Relaxed point defects in H3O2 (C2/c)

Each is one defect in a periodic cell, named by the atoms that it adds and removes. Nearby atoms may have rearranged, and its site needn't be the most stable one. Unless it was free, the lattice is the bulk crystal's, which may come from another functional.

One H vacancy (H71O48, charge +1, atomic moments summing to 1.7 μB), loosely relaxed in r2SCAN+rVV10:
119
Lattice="4.609 0 7.7955 0 9.2456 0 -10.5288 0 3.7474" pbc="T T T"
O -0.139 7.585 0.319
O -2.339 5.449 1.2
H -1.791 6.217 1.501
O -0.923 7.659 1.534
H -1.732 1.266 1.647
H -3.619 9.072 1.88
H 0.719 4.361 1.965
H -2.646 4.905 1.98
H -4.467 3.35 2.19
O -5.305 6.308 2.231
H -0.233 7.998 2.196
O -1.07 1.639 2.307
H -4.487 7.78 2.34
H -0.15 3.07 2.429
O 0.406 3.827 2.74
O -3.961 8.556 2.66
O -7.59 8.471 3.035
O -3.27 3.894 3.087
O 0.929 8.469 3.149
H -7.038 7.698 3.309
H -2.715 3.135 3.395
O -6.122 6.265 3.438
O -1.881 1.668 3.516
H -6.897 3.35 3.521
H 1.46 7.708 3.477
H 1.608 3.301 3.619
H -2.733 7.994 3.565
H -4.652 0.162 3.791
H -8.826 4.917 3.77
H -3.598 4.409 3.873
H -0.325 4.838 3.855
H -7.867 9 3.853
H 0.587 8.994 3.924
H -5.448 5.904 4.101
H -1.219 1.302 4.186
O -6.275 2.946 4.197
H -9.749 6.16 4.238
O -2.075 7.608 4.221
H -5.57 1.429 4.301
O 2.295 2.942 4.277
H -1.212 6.124 4.304
O -5.047 0.635 4.593
O -9.172 5.419 4.552
O -0.669 5.364 4.625
O -8.332 0.659 5.019
O -4.257 5.397 5.023
O -0.027 0.751 5.085
H -7.928 1.501 5.317
H -3.698 6.155 5.325
H 0.54 1.491 5.402
O -7.101 3.037 5.396
H -7.996 5.943 5.418
O -2.876 7.63 5.442
O 1.498 2.917 5.503
H 0.516 5.881 5.544
H -5.666 9.022 5.487
H -3.813 1.231 5.56
H 2.852 8.905 5.667
H -8.824 0.229 5.758
H -1.353 4.377 5.761
H -4.566 4.876 5.81
H -0.356 0.227 5.867
H -6.434 3.409 6.052
O -7.291 6.274 6.079
H -6.588 7.603 6.077
H -2.195 7.984 6.101
O -3.161 1.635 6.2
H 2.122 3.36 6.151
O 1.198 6.224 6.208
H -2.244 3.115 6.253
H 2.02 7.665 6.255
O -6.024 8.432 6.315
O 2.584 8.448 6.494
O -1.675 3.862 6.551
O -5.223 3.916 6.998
O -1.008 8.507 7.015
H -6.549 9.054 6.961
O 3.279 3.982 7.14
H -4.692 3.146 7.308
O -8.069 6.289 7.317
H -0.461 7.742 7.322
H -4.641 7.952 7.336
O -3.931 1.601 7.447
O 0.379 6.277 7.419
H 3.801 7.911 7.439
H -0.444 3.33 7.452
H 3.765 3.27 7.58
H 1.94 0.227 7.7
H -2.28 4.873 7.679
H -5.529 4.452 7.775
H -1.331 9.032 7.795
H -7.511 1.521 7.946
H 2.887 4.553 7.881
H -7.388 5.936 7.974
O -4.015 7.658 8.039
O -6.991 0.665 8.073
H -3.209 1.264 8.08
O 0.24 2.979 8.102
H 1.046 5.942 8.098
H 1.107 1.526 8.186
H -3.145 6.166 8.151
H -6.129 0.922 8.433
O 1.671 0.768 8.483
O -2.584 5.419 8.46
O -6.188 5.468 8.927
O -2.005 0.792 8.957
H -5.681 6.266 9.212
O -4.86 7.787 9.221
H -1.425 1.54 9.252
O -0.541 2.981 9.336
H -1.354 5.955 9.351
H -3.164 4.506 9.611
H -2.283 0.235 9.736
H -6.525 4.979 9.72
H -4.154 8.047 9.914
H -3.997 3.209 9.998
O -5.082 1.415 10.173
O -3.502 3.947 10.38
O -5.824 1.331 11.145

One H vacancy (H71O48, charge +3), loosely relaxed in r2SCAN+rVV10:
119
Lattice="4.609 0 7.7955 0 9.2456 0 -10.5288 0 3.7474" pbc="T T T"
O -0.165 7.817 0.432
O -2.31 5.489 1.246
H -1.821 1.193 1.638
H -1.829 6.266 1.595
O -0.927 7.878 1.635
H -3.714 9.019 1.863
H 0.734 4.353 2.022
H -2.603 4.904 1.998
H -4.466 3.353 2.189
O -5.338 6.186 2.184
O -1.084 1.397 2.334
H -4.533 7.687 2.298
H -0.188 8.137 2.302
H -0.088 3.042 2.454
O -4.028 8.473 2.63
O 0.439 3.795 2.787
O -7.53 8.397 2.981
O -3.251 3.825 3.091
O 1.034 8.605 3.11
H -7.002 7.6 3.25
H -2.735 3.058 3.413
O -6.143 6.172 3.391
H 1.573 7.824 3.407
O -1.85 1.433 3.528
H -7.049 3.364 3.465
H -2.84 8.05 3.511
H 1.678 3.274 3.707
H -4.752 0.163 3.754
H -8.894 4.957 3.784
H -7.797 8.894 3.784
O -9.966 1.22 3.879
H -3.574 4.355 3.869
H -0.307 4.859 3.876
H 0.717 9.113 3.913
O -6.401 2.957 4.128
H -5.446 5.874 4.067
H -1.114 1.216 4.227
H -5.613 1.472 4.229
O -2.093 7.821 4.181
H -9.768 6.205 4.288
H -1.158 6.17 4.272
O 2.347 2.915 4.371
O -5.096 0.683 4.541
O -0.658 5.408 4.627
O -9.211 5.456 4.584
O -8.452 0.778 4.983
O -4.26 5.393 4.986
O 0.047 0.786 5.083
H -8.035 1.673 5.246
O -7.206 2.988 5.337
H -3.723 6.147 5.31
H -3.82 1.205 5.442
H 0.596 1.533 5.428
H -8.005 6.005 5.402
O -2.842 7.759 5.393
H -5.712 9.092 5.512
O 1.546 2.919 5.584
H 0.521 5.876 5.564
H -0.269 0.222 5.843
H -8.888 0.296 5.774
H -1.37 4.36 5.755
H -4.602 4.864 5.756
H 2.865 8.849 5.778
H -6.512 3.316 6.015
O -3.118 1.505 6.097
O -7.308 6.358 6.058
H -6.613 7.663 6.087
H -2.111 8.017 6.078
H -2.21 3.052 6.192
H 2.183 3.34 6.236
O 1.205 6.159 6.26
O -6.054 8.505 6.326
H 2.032 7.6 6.354
O -1.68 3.811 6.522
O 2.571 8.399 6.604
O -5.327 3.839 6.875
O -0.967 8.462 6.963
O 3.373 4.018 7.144
H -6.511 9.084 7.062
H -4.767 3.096 7.19
O -3.886 1.529 7.32
O -8.095 6.395 7.287
H -0.459 7.684 7.301
H -4.627 7.998 7.271
H -0.472 3.347 7.419
O 0.375 6.18 7.443
H 3.708 8.007 7.525
H 3.979 3.395 7.571
H 1.891 0.268 7.739
H -5.623 4.387 7.65
H -2.346 4.819 7.665
H -1.293 9.01 7.727
H 2.991 4.585 7.877
H -7.428 6.002 7.944
H -3.161 1.254 7.986
O -3.989 7.728 7.978
H -7.403 1.482 8.122
O 0.234 3.073 8.101
H 1.057 5.91 8.142
H -3.166 6.141 8.104
O -6.931 0.602 8.244
H 1.103 1.601 8.212
O -2.653 5.373 8.435
O 1.63 0.82 8.519
H -6.087 0.763 8.686
O -6.228 5.458 8.815
O -1.972 0.801 8.876
H -5.692 6.232 9.096
O -4.836 7.828 9.146
H -1.43 1.564 9.191
O -0.555 3.059 9.308
H -1.416 5.862 9.306
H -2.239 0.235 9.645
H -3.306 4.479 9.601
H -6.539 4.973 9.622
H -4.129 8.033 9.852
H -4.181 3.22 10.054
O -3.644 3.955 10.389
O -5.034 1.371 10.493

One H vacancy (H71O48, charge -1), loosely relaxed in r2SCAN+rVV10:
119
Lattice="4.609 0 7.7955 0 9.2456 0 -10.5288 0 3.7474" pbc="T T T"
O -0.105 7.61 0.336
O -2.353 5.435 1.109
H -1.788 6.18 1.427
H -1.698 1.242 1.633
O -0.909 7.622 1.554
H -3.634 9.022 1.847
H 0.605 4.392 1.855
H -2.635 4.882 1.879
H -4.479 3.347 2.183
O -5.351 6.252 2.214
H -0.234 7.977 2.224
O -1.046 1.596 2.309
H -0.244 3.088 2.312
H -4.507 7.732 2.312
O 0.263 3.874 2.633
O -3.972 8.5 2.629
O -7.556 8.536 3.041
O -3.264 3.859 3.076
O 0.904 8.448 3.182
H -7.002 7.772 3.321
H -2.716 3.091 3.378
O -6.137 6.271 3.446
O -1.885 1.626 3.507
H -7.036 3.327 3.484
H 1.495 3.29 3.545
H 1.464 7.699 3.503
H -2.757 7.973 3.537
H -8.906 4.845 3.721
H -4.627 0.259 3.794
H -0.36 4.825 3.788
H -3.579 4.379 3.862
H 0.605 9.008 3.947
H -7.821 9.055 3.879
H -5.464 5.904 4.1
H -1.208 1.306 4.191
O 2.161 2.902 4.184
O -6.353 3.002 4.158
H -9.783 6.142 4.161
O -2.077 7.607 4.186
H -5.514 1.526 4.288
H -1.232 6.114 4.26
O -9.228 5.393 4.488
O -4.934 0.78 4.581
O -0.688 5.352 4.572
O -4.246 5.375 5.016
O 0 0.827 5.081
O -8.047 0.523 5.189
H -7.893 1.478 5.342
H -3.712 6.145 5.327
H 0.575 1.608 5.353
O 1.423 2.959 5.448
O -7.172 3.08 5.372
H -8.044 5.939 5.425
O -2.854 7.62 5.423
H -3.747 1.297 5.485
H 0.504 5.933 5.483
H -1.317 4.374 5.735
H -8.725 0.177 5.809
H -4.589 4.865 5.805
H -5.568 8.982 5.759
H 2.967 9.058 5.782
H -0.305 0.32 5.874
H -6.488 3.423 6.028
O -3.064 1.647 6.145
H 2.225 3.399 6.114
O -7.373 6.306 6.082
O 1.146 6.357 6.133
H -2.174 7.994 6.072
H -2.191 3.094 6.223
H -6.436 7.711 6.223
H 2.074 7.785 6.247
O -1.639 3.858 6.524
O -5.804 8.406 6.53
O 2.634 8.531 6.565
O 3.231 3.881 6.781
O -5.26 3.93 6.947
O -0.998 8.525 7.002
H 4.039 2.644 7.232
H -4.735 3.16 7.268
O -8.141 6.265 7.323
H -0.457 7.756 7.308
O -3.865 1.673 7.368
H -0.417 3.341 7.434
O 0.379 6.292 7.37
H -4.654 7.909 7.432
H 2.902 4.403 7.54
H 3.847 7.996 7.473
H -6.565 0.211 7.617
H 1.994 0.247 7.725
H -5.623 4.452 7.736
H -2.308 4.842 7.676
H -1.337 9.037 7.787
H -3.195 1.309 8.03
H -7.483 1.482 8.045
H -7.433 5.891 7.97
H 1.082 5.936 8.014
O 0.253 2.988 8.099
O -3.98 7.577 8.115
H 1.127 1.527 8.201
H -3.178 6.124 8.184
O -6.915 0.742 8.378
O 1.647 0.748 8.514
O -2.629 5.347 8.47
O -6.306 5.342 8.83
O -1.995 0.778 8.932
H -1.438 1.533 9.24
H -5.757 6.074 9.182
O -0.549 2.993 9.319
O -4.804 7.571 9.321
H -5.706 1.32 9.362
H -1.425 5.878 9.363
H -3.323 4.334 9.6
H -6.723 4.728 9.636
H -2.325 0.247 9.718
H -4.156 7.983 9.981
O -5.075 1.672 10.053
H -4.209 3.061 10.129
O -3.63 3.827 10.395
O -5.968 1.793 11.205

One H vacancy (H71O48, charge -3), loosely relaxed in r2SCAN+rVV10:
119
Lattice="4.609 0 7.7955 0 9.2456 0 -10.5288 0 3.7474" pbc="T T T"
O -0.014 7.633 0.205
O -2.278 5.403 1.147
O -0.842 7.626 1.422
H -1.728 6.156 1.466
H -1.724 1.233 1.629
H 0.574 4.375 1.896
H -2.612 4.86 1.925
H -3.667 9.009 1.914
H -0.213 7.968 2.118
H -4.398 3.344 2.18
O -5.396 6.286 2.166
O -1.052 1.578 2.294
H -0.242 3.056 2.33
H -4.547 7.737 2.344
O 0.271 3.832 2.664
O -4.027 8.503 2.681
O -3.311 3.914 3.019
O -7.482 8.469 3.057
O 1.089 8.474 3.096
H -6.93 7.684 3.33
H -2.748 3.19 3.359
O -6.12 6.246 3.437
H 1.543 7.673 3.447
O -1.872 1.631 3.506
H -7.019 3.312 3.457
H 1.459 3.306 3.571
H -8.903 4.843 3.71
H -2.437 7.803 3.697
O -1.487 7.659 3.841
H 0.65 8.947 3.846
H -4.62 0.144 3.874
H -3.727 4.553 3.869
H -7.724 9.023 3.868
O -6.36 2.949 4.131
H -0.362 4.788 4.104
H -5.31 5.824 4.084
H -9.76 6.156 4.119
H -1.207 1.246 4.163
O 2.164 2.937 4.194
H -1.35 6.753 4.212
H -5.515 1.432 4.302
O -9.242 5.389 4.471
O -4.962 0.693 4.641
O -4.258 5.343 4.731
O -0.68 5.319 4.86
O 0.014 0.744 5.04
O -8.13 0.636 5.057
H -7.857 1.54 5.308
H 0.557 1.508 5.361
O -7.147 3.111 5.356
H -8.039 5.89 5.419
H -3.607 6.762 5.386
H -3.772 1.228 5.528
O 1.446 2.928 5.471
H -4.565 4.827 5.501
H 0.37 5.869 5.511
H -1.171 4.574 5.692
H -8.646 0.207 5.777
H -0.325 0.203 5.813
O -3.464 7.655 5.79
H 2.87 9.025 5.779
H -2.512 7.805 5.911
H -5.611 8.926 5.867
H -6.432 3.438 5.998
H 2.194 3.391 6.103
O -7.364 6.228 6.086
O 1.139 6.339 6.141
O -3.102 1.645 6.161
H -2.173 3.19 6.256
H -6.524 7.69 6.293
H 2.012 7.71 6.257
O -1.604 3.912 6.586
O -5.987 8.439 6.643
O 2.585 8.472 6.556
O 3.265 3.923 6.797
O -5.258 3.893 6.934
O -0.945 8.531 6.961
H 4.048 2.683 7.22
H -4.731 3.133 7.271
O -8.153 6.181 7.321
H -0.416 7.767 7.288
O -3.878 1.642 7.402
H -0.523 3.336 7.433
O 0.44 6.328 7.431
H 3.904 7.97 7.352
H -4.63 7.892 7.519
H 2.941 4.438 7.567
H -2.311 4.799 7.635
H -6.657 0.204 7.658
H 1.96 0.218 7.732
H -5.589 4.441 7.705
H -1.303 9.029 7.733
H -7.43 5.848 7.982
H 1.149 5.952 8.046
H -3.188 1.29 8.051
H -7.537 1.516 8.074
O 0.198 2.935 8.068
H 1.098 1.516 8.186
H -3.217 6.09 8.156
O -4.011 7.582 8.238
O -6.981 0.772 8.417
O -2.676 5.31 8.437
O 1.644 0.754 8.507
O -6.291 5.358 8.84
O -1.989 0.782 8.946
H -5.769 6.108 9.196
H -5.753 1.344 9.327
H -1.413 1.525 9.257
O -0.517 2.943 9.348
H -1.472 5.894 9.336
O -4.869 7.623 9.431
H -3.309 4.358 9.571
H -2.275 0.211 9.717
H -6.721 4.736 9.669
O -5.118 1.711 10.009
H -4.203 3.086 10.095
H -4.184 7.976 10.083
O -3.622 3.843 10.371
O -5.971 1.819 11.19

One O vacancy (H72O47, charge +2), loosely relaxed in r2SCAN+rVV10:
119
Lattice="4.609 0 7.7955 0 9.2456 0 -10.5288 0 3.7474" pbc="T T T"
O -0.068 7.715 0.39
H 0.599 4.91 1.109
H -2.334 1.096 1.209
O -2.231 5.391 1.211
H -1.739 6.193 1.514
H -0.409 2.037 1.554
O -0.885 7.672 1.602
H -3.788 8.876 1.838
H -2.628 4.905 1.993
O -1.021 1.553 2.141
H -4.453 3.322 2.212
O -5.324 6.129 2.281
H -0.207 8.009 2.278
H -4.559 7.594 2.391
O -4.022 8.387 2.651
O -3.267 3.896 3.093
H -8.725 4.601 3.142
O -7.501 8.37 3.078
O 1.019 8.455 3.171
O -1.017 2.392 3.331
H -2.561 3.266 3.357
H -6.957 7.601 3.379
H -6.96 3.374 3.516
O -6.167 6.097 3.476
H 1.511 7.648 3.465
H -2.765 7.918 3.549
H 1.68 3.251 3.553
H -4.636 0.149 3.868
H -3.598 4.394 3.896
H -0.341 5.001 3.945
H -7.796 8.9 3.864
H -9.572 1.197 4.038
H -0.72 1.711 4.033
H 0.701 8.976 3.955
H -9.839 6.302 4.135
O -6.374 2.93 4.174
H -5.478 5.789 4.155
O -2.076 7.63 4.224
H -5.469 1.451 4.305
O 2.263 2.939 4.27
O -9.329 5.459 4.334
H -1.25 6.237 4.381
O -4.911 0.711 4.637
O -0.693 5.473 4.712
O -8.468 0.688 4.992
O -4.256 5.337 5.044
O 0.03 0.805 5.051
H -7.918 1.451 5.299
H 0.589 1.518 5.437
O -7.187 2.998 5.382
O 1.383 3.071 5.435
H -8.007 5.929 5.353
H -3.738 6.121 5.351
O -2.893 7.61 5.44
H -3.709 1.277 5.551
H 0.546 6.062 5.623
H -8.796 0.161 5.772
H -0.42 0.301 5.789
H -4.595 4.817 5.824
H -5.567 9.001 5.832
H -1.376 4.403 5.852
H 2.916 9.137 5.87
H -6.495 3.35 6.038
H 2.053 3.417 6.111
O -7.392 6.262 6.056
H -2.239 8.014 6.094
O -3.054 1.657 6.218
H -2.24 3.09 6.303
O 1.229 6.417 6.268
H -6.474 7.736 6.265
H 1.962 7.852 6.387
O -1.68 3.854 6.62
O -5.9 8.463 6.604
O 2.517 8.641 6.673
O -5.307 3.845 6.945
O -1.029 8.588 6.975
O 3.24 3.864 7.052
O -8.245 6.112 7.237
H -4.77 3.08 7.272
H -0.491 7.838 7.317
O -3.877 1.652 7.426
H 3.785 3.107 7.351
H -4.685 7.863 7.433
H 1.996 0.124 7.502
H -0.462 3.285 7.477
O 0.457 6.388 7.509
H 3.872 8.052 7.534
H -5.643 4.38 7.712
H -2.366 4.735 7.684
H -6.522 0.139 7.778
H 2.923 4.393 7.839
H -1.383 9.101 7.756
H -7.549 5.827 7.914
H -3.213 1.281 8.091
O 0.23 2.935 8.128
H 1.136 5.977 8.13
O -4.008 7.484 8.086
H -7.415 1.428 8.174
H 0.974 1.585 8.156
H -3.263 6.082 8.173
O 1.551 0.777 8.399
O -6.875 0.691 8.541
O -2.718 5.285 8.469
O -6.318 5.399 8.842
O -1.995 0.739 8.975
H -5.763 6.157 9.152
H -1.441 1.485 9.304
H -3.236 4.621 9.328
O -4.779 7.521 9.32
H -5.67 1.363 9.365
O -0.533 2.945 9.368
H -1.362 5.814 9.393
H -6.635 4.887 9.627
H -2.274 0.164 9.737
O -5.009 1.803 9.992
H -4.245 3.212 10.049
H -4.083 7.872 9.97
O -3.658 3.998 10.269
O -5.69 1.646 11.269

One O vacancy (H72O47, charge -2), loosely relaxed in r2SCAN+rVV10:
119
Lattice="4.609 0 7.7955 0 9.2456 0 -10.5288 0 3.7474" pbc="T T T"
O -0.091 7.59 0.373
O -2.302 5.462 1.15
H -1.75 6.208 1.489
O -0.831 7.627 1.633
H 0.563 4.337 1.891
H -2.633 4.918 1.914
H -3.775 8.93 1.901
H -1.811 1.346 2.155
H -4.489 3.359 2.188
O -5.441 6.259 2.19
H -0.081 7.916 2.267
H -4.635 7.589 2.36
H -0.34 3.115 2.549
O 0.279 3.868 2.724
O -4.085 8.38 2.675
O -1.494 1.899 2.905
O -7.527 8.506 3.048
O -3.249 3.877 3.053
O 1.122 8.371 3.102
H -2.636 3.12 3.234
H 1.676 7.572 3.415
H -7.003 7.729 3.369
H -7.083 3.402 3.483
O -6.174 6.264 3.465
H -2.875 7.922 3.514
H -1.154 1.345 3.645
H 1.518 3.351 3.587
H -8.948 4.822 3.717
H -4.742 0.204 3.8
H -7.843 9.054 3.823
H -3.535 4.347 3.884
H -0.328 4.916 3.864
H 0.808 8.916 3.876
H -10 1.411 4.12
O -6.386 3.035 4.128
H -5.486 5.892 4.086
O -2.13 7.632 4.148
H -5.564 1.529 4.225
O 2.196 2.966 4.225
H -9.822 6.092 4.204
H -1.206 6.209 4.285
O -9.289 5.321 4.514
O -5.023 0.777 4.559
O -0.656 5.463 4.626
O 0.083 0.721 4.873
O -8.472 0.77 4.971
O -4.21 5.327 5.014
H 0.575 1.49 5.241
H -7.932 1.525 5.301
H -3.674 6.097 5.324
H -3.491 1.41 5.418
O -7.116 3.036 5.385
H -8.012 5.895 5.446
O -2.873 7.59 5.406
O 1.424 2.977 5.473
H 0.559 5.982 5.511
H -0.38 0.28 5.626
H -8.754 0.198 5.731
H -5.658 9.057 5.708
O -2.605 1.518 5.809
H -4.543 4.821 5.809
H 2.964 9.077 5.923
H -6.419 3.397 6.03
H -1.354 4.515 5.958
H -2.188 7.995 6.037
H -2.471 2.453 6.063
H 2.131 3.364 6.107
O -7.325 6.269 6.066
O 1.233 6.333 6.177
H -6.498 7.731 6.163
H 2.094 7.786 6.336
O -5.972 8.508 6.482
O -1.692 3.95 6.686
O 2.636 8.53 6.688
O 3.327 3.945 6.887
O -0.995 8.525 6.892
O -5.255 3.914 6.952
H -0.45 7.781 7.243
H -4.746 3.162 7.34
O -8.052 6.276 7.339
H -2.086 4.573 7.409
O 0.418 6.329 7.392
H -4.725 8.03 7.397
H 4.116 2.454 7.524
H -0.5 3.37 7.463
H 3.83 7.997 7.542
H 2.993 4.508 7.619
H -6.669 0.196 7.658
H -5.625 4.497 7.71
H -1.321 9.073 7.657
O 4.24 1.526 7.805
H 2.016 0.287 7.952
O -4.182 1.7 7.979
H -3.277 1.312 8.146
H -7.516 1.495 8.117
O 0.21 2.982 8.097
H -7.176 5.843 8.091
H 1.094 5.978 8.056
O -4.038 7.694 8.05
H 1.057 1.496 8.333
H -3.149 6.139 8.28
O -6.987 0.726 8.438
O -2.59 5.393 8.572
O 1.548 0.727 8.702
O -6.297 5.405 8.751
O -1.898 0.726 8.891
H -5.735 6.149 9.044
H -5.617 1.312 9.19
H -1.371 1.497 9.209
O -0.558 2.971 9.347
H -1.679 5.847 9.262
O -4.846 7.688 9.273
O -4.713 1.701 9.362
H -3.254 4.511 9.597
H -2.216 0.198 9.672
H -6.81 4.568 9.919
H -4.161 8.024 9.929
H -4.141 3.175 9.984
O -3.628 3.927 10.364

One interstitial H atom (H73O48, charge +1), loosely relaxed in r2SCAN+rVV10:
121
Lattice="4.609 0 7.7955 0 9.2456 0 -10.5288 0 3.7474" pbc="T T T"
O -0.049 7.647 0.4
H -2.275 1.086 1.037
O -2.28 5.404 1.186
H -1.758 6.169 1.518
O -0.88 7.697 1.604
H -3.736 8.949 1.796
H 0.719 4.375 1.953
H -2.609 4.863 1.957
H -4.479 3.336 2.172
O -5.366 6.23 2.241
H -0.588 0.65 2.316
O -1.054 1.515 2.277
H -4.552 7.671 2.327
H -0.169 7.897 2.295
H -0.111 3.084 2.439
O -4.003 8.454 2.6
O 0.403 3.856 2.748
O -3.254 3.849 3.082
O -7.555 8.477 3.064
O 1.006 8.489 3.208
H -2.746 3.069 3.392
H -7.005 7.714 3.375
O -1.896 1.485 3.481
H -7.007 3.355 3.478
O -6.155 6.246 3.473
H 1.564 7.704 3.469
H -2.763 7.947 3.508
H 1.623 3.317 3.643
H -8.874 4.815 3.744
H -4.649 0.221 3.791
H -7.856 9.013 3.84
H -3.588 4.372 3.868
H -0.257 4.897 3.895
H 0.712 8.986 4.018
H -9.709 1.303 4.062
O -6.333 2.994 4.135
H -5.47 5.883 4.12
H -1.202 1.284 4.207
H -5.498 1.525 4.243
H -9.752 6.088 4.213
O -2.075 7.606 4.161
O 2.274 2.931 4.312
H -1.169 6.167 4.319
O -9.205 5.337 4.531
O -4.96 0.759 4.565
O -0.584 5.444 4.656
O -8.523 0.809 5.014
O -4.232 5.354 4.998
O -0.003 0.819 5.087
H -7.957 1.578 5.293
H -3.695 6.123 5.305
H 0.536 1.586 5.408
O -7.124 3.016 5.365
H -7.99 5.916 5.411
O -2.861 7.618 5.393
H -3.754 1.297 5.474
O 1.462 2.986 5.524
H 0.577 6.022 5.532
H -5.634 9.08 5.742
H 2.928 9.12 5.69
H -8.764 0.265 5.802
H -1.293 4.411 5.78
H -4.567 4.843 5.786
H -0.359 0.297 5.866
H -6.439 3.369 6.022
H -2.191 7.998 6.041
O -3.075 1.667 6.123
O -7.335 6.317 6.065
H -2.196 3.132 6.224
H 2.139 3.356 6.181
O 1.257 6.391 6.198
H -6.492 7.777 6.186
H 1.976 7.747 6.288
O -1.623 3.872 6.545
O -5.976 8.553 6.519
O 2.545 8.563 6.533
O -5.254 3.891 6.935
O -0.992 8.554 6.975
O 3.341 3.895 7.059
H 2.066 9.198 7.242
H -4.709 3.132 7.259
O -8.129 6.287 7.29
H -0.463 7.789 7.305
O -3.863 1.664 7.352
H 3.905 3.145 7.362
H -0.445 3.326 7.432
O 0.475 6.363 7.429
H -4.73 8.008 7.41
H 3.922 7.996 7.525
H -6.646 0.15 7.665
H -5.582 4.425 7.706
H -2.318 4.877 7.683
H 3.023 4.421 7.842
H -1.35 9.064 7.758
H -3.186 1.295 8.003
H -7.443 5.938 7.951
H 1.007 1.556 8.097
O 0.241 2.962 8.087
H 1.14 5.956 8.074
H -3.195 6.164 8.142
O -4.056 7.641 8.06
H -7.517 1.456 8.174
O 1.575 0.75 8.301
O -7.006 0.652 8.468
O -2.649 5.404 8.458
O -1.984 0.756 8.918
O -6.254 5.429 8.851
H -1.434 1.512 9.235
H -5.688 6.179 9.161
H -5.685 1.228 9.336
O -0.546 2.964 9.318
O -4.843 7.643 9.29
H -1.45 5.9 9.379
H -3.303 4.419 9.598
H -6.558 4.894 9.632
H -2.301 0.22 9.695
H -4.152 7.976 9.949
O -5.02 1.62 9.969
H -4.158 3.119 10.046
O -3.623 3.879 10.373
O -5.797 1.629 11.205

One interstitial H atom (H73O48, charge -1), loosely relaxed in r2SCAN+rVV10:
121
Lattice="4.609 0 7.7955 0 9.2456 0 -10.5288 0 3.7474" pbc="T T T"
O -0.091 7.632 0.353
O -2.207 5.339 1.116
H -1.712 6.12 1.449
H -1.804 1.311 1.622
O -0.868 7.628 1.597
H -3.707 8.994 1.802
H 0.642 4.382 1.929
H -2.576 4.841 1.886
O -1.109 1.683 2.243
H -4.455 3.338 2.187
H -0.183 8.006 2.248
H -4.575 7.709 2.327
H -0.224 3.085 2.384
O -5.394 6.245 2.391
O -4.024 8.489 2.599
O 0.346 3.832 2.701
O -7.554 8.448 3.037
O -3.255 3.836 3.082
O 0.98 8.563 3.136
H -2.701 3.07 3.398
H -7.049 7.668 3.379
O -1.832 1.666 3.52
H -7.066 3.344 3.509
H 1.537 7.826 3.457
H -2.803 7.919 3.486
H 1.551 3.366 3.619
O -6.249 6.182 3.577
H -4.621 0.236 3.73
H -8.96 4.84 3.733
H -7.888 8.983 3.808
H -3.577 4.37 3.855
H -0.356 4.843 3.851
H 0.595 9.138 3.94
H -9.762 1.238 4.068
O -2.139 7.526 4.131
H -1.049 1.252 4.165
H -5.484 1.537 4.201
O -6.367 2.99 4.15
H -5.577 5.855 4.249
H -9.806 6.157 4.2
O 2.272 3.083 4.272
H -1.193 6.135 4.319
O -4.934 0.778 4.511
O -9.255 5.394 4.507
O -0.628 5.388 4.632
O -0.04 0.721 4.908
O -8.553 0.732 4.959
O -4.244 5.358 5.036
H 0.527 1.443 5.23
H -8.008 1.494 5.267
H -7.977 5.955 5.258
H -3.702 6.139 5.323
H -3.719 1.308 5.419
O -7.135 2.966 5.384
H 0.781 5.909 5.428
O -2.897 7.598 5.385
O 1.479 2.989 5.505
H 2.324 5.593 5.642
H -5.574 9.079 5.672
H -8.898 0.216 5.754
H -1.297 4.462 5.826
H -4.526 4.832 5.826
H 2.94 9.039 5.813
O 1.62 6.221 5.853
O -7.262 6.322 5.872
H -6.448 3.316 6.037
H -2.162 8.004 5.999
H -0.567 9.185 6.005
O -3.067 1.686 6.088
H -6.453 7.79 6.076
H -2.181 3.155 6.203
H 2.162 3.312 6.168
H 2.154 7.693 6.242
O -5.929 8.545 6.438
O -1.661 3.907 6.57
O 2.638 8.497 6.584
O -0.99 8.553 6.729
O -5.246 3.816 6.954
O 3.394 3.877 7.066
O -8.004 6.326 7.14
O -3.857 1.608 7.313
H -4.692 3.049 7.252
H 3.901 3.091 7.385
H -0.362 7.053 7.358
H -4.734 8.005 7.371
H -0.47 3.379 7.463
H 3.833 7.997 7.499
H -1.289 9.102 7.483
H -6.614 0.281 7.588
H 1.911 0.216 7.705
H -5.527 4.352 7.739
H -2.35 4.869 7.785
H -7.327 5.942 7.754
H 0.685 5.99 7.836
O -0.265 6.181 7.799
H 3.045 4.418 7.852
H -3.16 1.27 7.969
O -4.063 7.633 8.026
H -7.46 1.579 8.078
O 0.218 2.985 8.093
H 1.036 1.503 8.159
H -3.27 6.112 8.202
O -6.925 0.802 8.376
O 1.588 0.749 8.48
O -2.81 5.313 8.544
O -1.967 0.778 8.873
O -6.174 5.37 8.898
H -1.42 1.53 9.208
H -5.639 6.153 9.187
H -5.726 1.26 9.31
O -0.547 2.983 9.341
O -4.851 7.643 9.258
H -1.367 5.912 9.456
H -2.256 0.217 9.635
H -3.383 4.372 9.639
H -6.4 4.801 9.69
H -4.156 7.973 9.917
O -5.037 1.584 9.976
H -4.21 3.045 10.11
O -3.692 3.825 10.427
O -5.837 1.59 11.205
